Relaxed structures: Pca21 ZrO2(100) on P-31m SrSb2O6(10-12)

2 cells of ZrO2(100) on 1 of SrSb2O6(10-12), with [010] along [1-210]; the film is strained by +4.4% and +4.2% in the plane and −2.7% along its normal. The learned potential PET-MAD placed the film on the substrate, for up to three pairs of terminations. DFT then relaxed up to 6 Å on each side of the interface, with the rest of the substrate held and the rest of the film rigid, and the same atoms of each slab alone.

The interface (104 O, 16 Sb, 8 Sr and 28 Zr atoms), relaxed in r2SCAN+rVV10:
156
Lattice="5.2861 0 0 0 10.603 0 0 0 50.4" pbc="T T F"
O 2.019 6.416 6.816
O 3.182 9.715 6.824
Sb 2.913 7.898 7.488
O 1.011 0.944 7.625
Sr 2.601 4.292 7.943
O 3.613 1.902 8.188
O 4.485 7.19 8.155
Sb 2.609 0.16 8.459
O 1.994 8.863 8.931
O 0.602 3.425 9.086
Sb 5.278 1.492 9.226
O 4.269 10.4 9.52
O 1.643 0.798 10.124
O 3.609 4.824 10.054
Sr 5.269 8.167 10.183
O 1.004 5.806 10.589
Sb 5.278 4.102 10.877
O 4.623 2.235 10.991
O 3.295 7.29 11.493
Sb 2.633 5.421 11.68
O 1.636 3.708 11.939
Sr 2.643 1.441 12.438
O 0.996 8.791 12.352
O 4.29 4.694 12.524
O 3.639 9.764 12.921
Sb 2.643 8.06 13.208
O 1.992 6.184 13.395
O 0.651 0.651 13.791
Sb 0 9.378 13.977
O 4.29 7.674 14.265
O 3.639 2.141 14.661
Sr 0 5.394 14.747
O 1.647 8.647 14.833
O 0.996 3.114 15.229
Sb 0 1.41 15.517
O 4.636 10.137 15.703
O 3.294 4.604 16.1
Sb 2.643 2.728 16.286
O 1.647 1.024 16.573
O 0.996 6.094 16.97
O 4.29 1.997 17.142
Sr 2.643 9.347 17.056
O 3.639 7.067 17.538
Sb 2.643 5.363 17.825
O 1.992 3.487 18.012
O 0.651 8.557 18.409
Sb 0 6.681 18.595
O 4.29 4.977 18.882
O 3.639 10.047 19.279
Sr 0 2.697 19.365
O 1.646 5.951 19.447
O 0.992 0.416 19.825
Sb 0.001 9.313 20.129
O 4.638 7.445 20.32
O 3.228 1.948 20.728
Sb 2.644 0.057 20.877
O 1.633 8.968 21.221
O 0.959 3.404 21.632
O 4.296 9.95 21.734
Sr 2.637 6.673 21.754
O 3.582 4.372 22.24
Sb 2.584 2.667 22.5
O 2.002 0.765 22.625
O 0.741 5.763 23.192
Sb 5.229 3.955 23.254
O 4.253 2.215 23.433
O 3.75 7.335 23.721
Sr 0.11 0.005 23.83
O 1.486 3.089 24.161
Sb 5.159 6.684 24.743
O 4.469 4.676 25.003
O 0.803 8.387 25.001
O 1.565 0.054 26.012
O 1.254 5.656 26.003
O 4.316 2.185 26.293
O 4.274 7.265 26.468
Zr 0.149 3.809 26.717
Zr 0.525 9.146 26.892
Zr 2.915 1.063 27.138
Zr 2.762 6.203 27.262
O 1.549 2.549 27.713
O 4.232 10.13 27.725
O 4.025 4.646 27.91
O 1.506 7.728 27.955
O 1.359 4.947 28.563
O 1.486 10.221 28.627
O 3.708 1.772 28.998
O 3.685 7.022 29.036
Zr 2.382 3.335 29.509
Zr 2.399 8.59 29.641
Zr 5.124 0.488 29.726
Zr 5.091 5.753 29.77
O 4.094 4.096 30.443
O 4.154 9.396 30.384
O 1.26 1.927 30.646
O 1.283 7.203 30.75
O 1.284 4.511 31.096
O 1.296 9.816 31.125
O 4.137 1.32 31.532
O 4.137 6.622 31.532
Zr 5.193 3.188 32.083
Zr 5.193 8.49 32.083
Zr 2.394 0.537 32.388
Zr 2.394 5.838 32.388
O 3.444 3.966 32.94
O 3.444 9.267 32.94
O 0.968 1.837 33.425
O 0.968 7.138 33.425
O 0.968 4.487 33.61
O 0.968 9.788 33.61
O 3.444 1.315 34.097
O 3.444 6.616 34.097
Zr 2.394 3.189 34.647
Zr 2.394 8.49 34.647
Zr 5.192 0.538 34.953
Zr 5.192 5.839 34.953
O 4.14 3.97 35.504
O 4.14 9.271 35.504
O 1.326 1.84 35.99
O 1.326 7.141 35.99
O 1.329 4.492 36.174
O 1.329 9.793 36.174
O 4.137 1.32 36.66
O 4.137 6.622 36.66
Zr 5.193 3.188 37.212
Zr 5.193 8.49 37.212
Zr 2.394 0.537 37.517
Zr 2.394 5.838 37.517
O 3.444 3.966 38.069
O 3.444 9.267 38.069
O 1.004 1.821 38.45
O 1.004 7.122 38.45
O 0.977 4.501 38.886
O 0.977 9.803 38.886
O 3.454 1.454 39.205
O 3.454 6.755 39.205
Zr 2.419 3.092 39.861
Zr 2.419 8.394 39.861
Zr 5.152 0.575 39.98
Zr 5.152 5.876 39.98
O 3.686 4.516 40.646
O 3.686 9.818 40.646
O 0.789 2.176 40.9
O 0.789 7.477 40.9
O 0.573 5.112 41.843
O 0.573 10.413 41.843
O 3.139 2.382 41.853
O 3.139 7.684 41.853
Zr 4.323 3.901 42.585
Zr 4.323 9.202 42.585
Zr 1.636 1.334 42.711
Zr 1.636 6.635 42.711
O 3.067 5.178 43.4
O 3.067 10.479 43.4
O 0.373 2.586 43.563
O 0.373 7.887 43.563

The strained slab of Pca21 ZrO2(100) alone (56 O and 28 Zr atoms), relaxed in r2SCAN+rVV10:
84
Lattice="5.2861 0 0 0 10.603 0 0 0 30.72" pbc="T T F"
O 1.913 5.253 6.599
O 1.913 10.555 6.599
O 4.504 2.549 6.775
O 4.504 7.851 6.775
Zr 0.65 4 7.446
Zr 0.65 9.301 7.446
Zr 3.244 1.265 7.572
Zr 3.244 6.566 7.572
O 1.713 2.475 8.322
O 4.439 5.058 8.306
O 1.713 7.777 8.322
O 4.439 10.36 8.306
O 1.493 4.836 9.255
O 1.493 10.137 9.255
O 3.879 1.881 9.511
O 3.879 7.182 9.512
Zr 2.419 3.238 10.183
Zr 2.419 8.539 10.183
Zr 5.153 0.459 10.294
Zr 5.153 5.76 10.294
O 4.11 4.129 10.954
O 4.11 9.43 10.954
O 1.293 1.866 11.272
O 1.293 7.168 11.273
O 1.273 4.485 11.706
O 1.273 9.787 11.706
O 4.111 1.335 12.091
O 4.111 6.637 12.091
Zr 5.167 3.204 12.642
Zr 5.167 8.505 12.642
Zr 2.367 0.552 12.947
Zr 2.367 5.853 12.947
O 3.418 3.981 13.499
O 3.418 9.283 13.499
O 0.942 1.852 13.984
O 0.942 7.153 13.984
O 0.942 4.502 14.169
O 0.942 9.803 14.169
O 3.417 1.33 14.656
O 3.417 6.631 14.656
Zr 2.367 3.204 15.206
Zr 2.367 8.505 15.206
Zr 5.166 0.553 15.512
Zr 5.166 5.854 15.512
O 4.113 3.985 16.063
O 4.113 9.287 16.063
O 1.3 1.855 16.549
O 1.3 7.157 16.549
O 1.303 4.507 16.733
O 1.303 9.809 16.733
O 4.111 1.335 17.219
O 4.111 6.637 17.219
Zr 5.167 3.204 17.771
Zr 5.167 8.505 17.771
Zr 2.367 0.552 18.076
Zr 2.367 5.853 18.076
O 3.418 3.981 18.628
O 3.418 9.283 18.628
O 0.977 1.836 19.009
O 0.977 7.137 19.009
O 0.951 4.516 19.445
O 0.951 9.818 19.445
O 3.427 1.469 19.764
O 3.427 6.77 19.764
Zr 2.393 3.107 20.42
Zr 2.393 8.409 20.42
Zr 5.125 0.59 20.539
Zr 5.125 5.892 20.539
O 3.66 4.532 21.205
O 3.66 9.833 21.205
O 0.763 2.191 21.459
O 0.763 7.492 21.459
O 3.112 2.397 22.412
O 0.546 5.127 22.402
O 3.112 7.699 22.412
O 0.546 10.428 22.402
Zr 4.297 3.916 23.144
Zr 4.297 9.217 23.144
Zr 1.61 1.349 23.27
Zr 1.61 6.65 23.27
O 3.04 5.193 23.959
O 3.04 10.495 23.959
O 0.347 2.601 24.122
O 0.347 7.903 24.122
